Relaxed structures: Fm-3m HfC(100) on Fm-3m NaF(100)

5 cells of HfC(100) on 5 of NaF(100), with [03-1] along [01-3]; the film is strained by −1.9% and −1.9% in the plane and +0.8% along its normal. The learned potential PET-MAD placed the film on the substrate, for up to three pairs of terminations. DFT then relaxed up to 6 Å on each side of the interface, with the rest of the substrate held and the rest of the film rigid, and the same atoms of each slab alone.

The interface (25 C, 40 F, 25 Hf and 40 Na atoms), relaxed in r2SCAN+rVV10:
130
Lattice="3.2144 6.4288 0 -6.4288 3.2144 0 0 0 43.2" pbc="T T F"
F -6.427 3.213 7.442
F -3.212 3.213 7.442
F 0.002 3.213 7.442
F -3.212 6.427 7.442
F 0.002 6.427 7.442
Na -1.607 1.605 7.479
Na -4.821 4.819 7.479
Na -1.607 4.819 7.479
Na 1.608 4.819 7.479
Na -1.607 8.033 7.479
F -1.6 1.611 9.759
Na -6.423 3.217 9.753
Na -3.209 3.217 9.753
Na 0.006 3.217 9.753
F -4.814 4.825 9.759
F -1.6 4.825 9.759
F 1.615 4.825 9.759
Na -3.209 6.432 9.753
Na 0.006 6.432 9.753
F -1.6 8.04 9.759
F 0 0 12.047
Na -1.607 1.607 12.047
F -3.214 3.214 12.047
F 0 3.214 12.047
Na -4.822 4.822 12.047
Na -1.607 4.822 12.047
Na 1.607 4.822 12.047
F -3.214 6.429 12.047
F 0 6.429 12.047
Na -1.607 8.036 12.047
Na 0 0 14.32
F -1.607 1.607 14.32
Na -3.214 3.214 14.32
Na 0 3.214 14.32
F -4.822 4.822 14.32
F -1.607 4.822 14.32
F 1.607 4.822 14.32
Na -3.214 6.429 14.32
Na 0 6.429 14.32
F -1.607 8.036 14.32
F 0 0 16.593
Na -1.607 1.607 16.593
F -3.214 3.214 16.593
F 0 3.214 16.593
Na -4.822 4.822 16.593
Na -1.607 4.822 16.593
Na 1.607 4.822 16.593
F -3.214 6.429 16.593
F 0 6.429 16.593
Na -1.607 8.036 16.593
Na 0 0.001 18.879
F -1.61 1.604 18.877
Na -3.211 3.213 18.892
Na -0.003 3.212 18.877
F -4.814 4.821 18.88
F -1.607 4.823 18.892
F 1.6 4.826 18.881
Na -3.212 6.434 18.878
Na -0.005 6.434 18.89
F -1.605 8.042 18.879
F -0.001 0.004 21.171
Na -1.579 1.605 21.169
F -3.215 3.158 21.23
F -0.034 3.204 21.159
Na -4.807 4.848 21.158
Na -1.609 4.826 21.191
Na 1.593 4.799 21.159
F -3.181 6.444 21.157
F 0.002 6.49 21.233
Na -1.637 8.043 21.173
F 1.609 4.794 23.336
F -4.818 4.852 23.333
F -1.607 4.823 23.409
Na -6.426 3.216 23.475
Na -3.259 3.221 23.517
Na 0.048 6.422 23.516
Na -0.004 3.252 23.555
Na -3.204 6.395 23.559
F -1.478 1.552 23.905
F -1.725 8.098 23.877
Hf -0.993 1.315 26.442
C -3.218 1.628 26.516
C -0.641 3.561 26.493
C -5.147 4.195 26.476
C 1.926 5.488 26.476
C -2.58 6.122 26.494
Hf -2.227 8.368 26.451
Hf 1.604 3.235 26.581
Hf -2.896 3.896 26.609
Hf -0.326 5.788 26.611
C -0.965 1.305 28.8
Hf -3.216 1.628 28.815
C 1.604 3.235 28.801
Hf -0.644 3.541 28.83
C -2.897 3.877 28.809
Hf -5.164 4.189 28.81
Hf 1.943 5.496 28.811
C -0.323 5.807 28.809
Hf -2.577 6.142 28.831
C -2.255 8.379 28.799
Hf -0.967 1.306 31.139
C -3.217 1.628 31.139
Hf 1.604 3.235 31.139
C -0.646 3.556 31.139
Hf -2.896 3.878 31.139
C -5.146 4.199 31.139
C 1.926 5.485 31.139
Hf -0.324 5.806 31.139
C -2.574 6.128 31.139
Hf -2.253 8.378 31.139
Hf -3.216 1.628 33.428
Hf -0.645 3.556 33.428
Hf -5.145 4.199 33.428
Hf 1.927 5.485 33.428
Hf -2.574 6.128 33.428
C -0.968 1.304 33.487
C 1.603 3.233 33.487
C -2.897 3.876 33.487
C -0.325 5.805 33.487
C -2.254 8.376 33.487
Hf -0.968 1.305 35.704
Hf 1.604 3.233 35.704
Hf -2.896 3.876 35.704
Hf -0.325 5.805 35.704
Hf -2.253 8.377 35.704
C -3.217 1.626 35.791
C -0.646 3.554 35.791
C -5.146 4.197 35.791
C 1.926 5.483 35.791
C -2.574 6.126 35.791

The strained slab of Fm-3m HfC(100) alone (25 C and 25 Hf atoms), relaxed in r2SCAN+rVV10:
50
Lattice="3.2144 6.4288 0 -6.4288 3.2144 0 0 0 22.4" pbc="T T F"
Hf -0.962 1.307 6.609
C -3.212 1.628 6.56
Hf 1.609 3.236 6.609
C -0.641 3.557 6.56
Hf -2.891 3.878 6.609
C -5.141 4.2 6.56
C 1.931 5.486 6.56
Hf -0.319 5.807 6.609
C -2.57 6.128 6.56
Hf -2.248 8.379 6.609
C -0.962 1.307 8.862
Hf -3.212 1.629 8.88
C 1.609 3.236 8.862
Hf -0.641 3.557 8.88
C -2.891 3.878 8.862
Hf -5.141 4.2 8.88
Hf 1.931 5.486 8.88
C -0.319 5.807 8.862
Hf -2.57 6.129 8.88
C -2.248 8.379 8.862
Hf -0.962 1.307 11.2
C -3.212 1.629 11.2
Hf 1.609 3.236 11.2
C -0.641 3.557 11.2
Hf -2.891 3.879 11.2
C -5.141 4.2 11.2
C 1.931 5.486 11.2
Hf -0.319 5.807 11.2
C -2.569 6.129 11.2
Hf -2.248 8.379 11.2
C -0.963 1.305 13.548
Hf -3.211 1.629 13.489
C 1.608 3.234 13.548
Hf -0.64 3.557 13.489
C -2.892 3.877 13.548
Hf -5.14 4.2 13.489
Hf 1.932 5.486 13.489
C -0.321 5.806 13.548
Hf -2.569 6.129 13.489
C -2.249 8.377 13.548
Hf -0.963 1.306 15.765
Hf 1.609 3.234 15.765
Hf -2.891 3.877 15.765
Hf -0.32 5.806 15.765
Hf -2.248 8.377 15.765
C -3.212 1.626 15.852
C -0.641 3.555 15.852
C -5.141 4.198 15.852
C 1.931 5.484 15.852
C -2.569 6.127 15.852
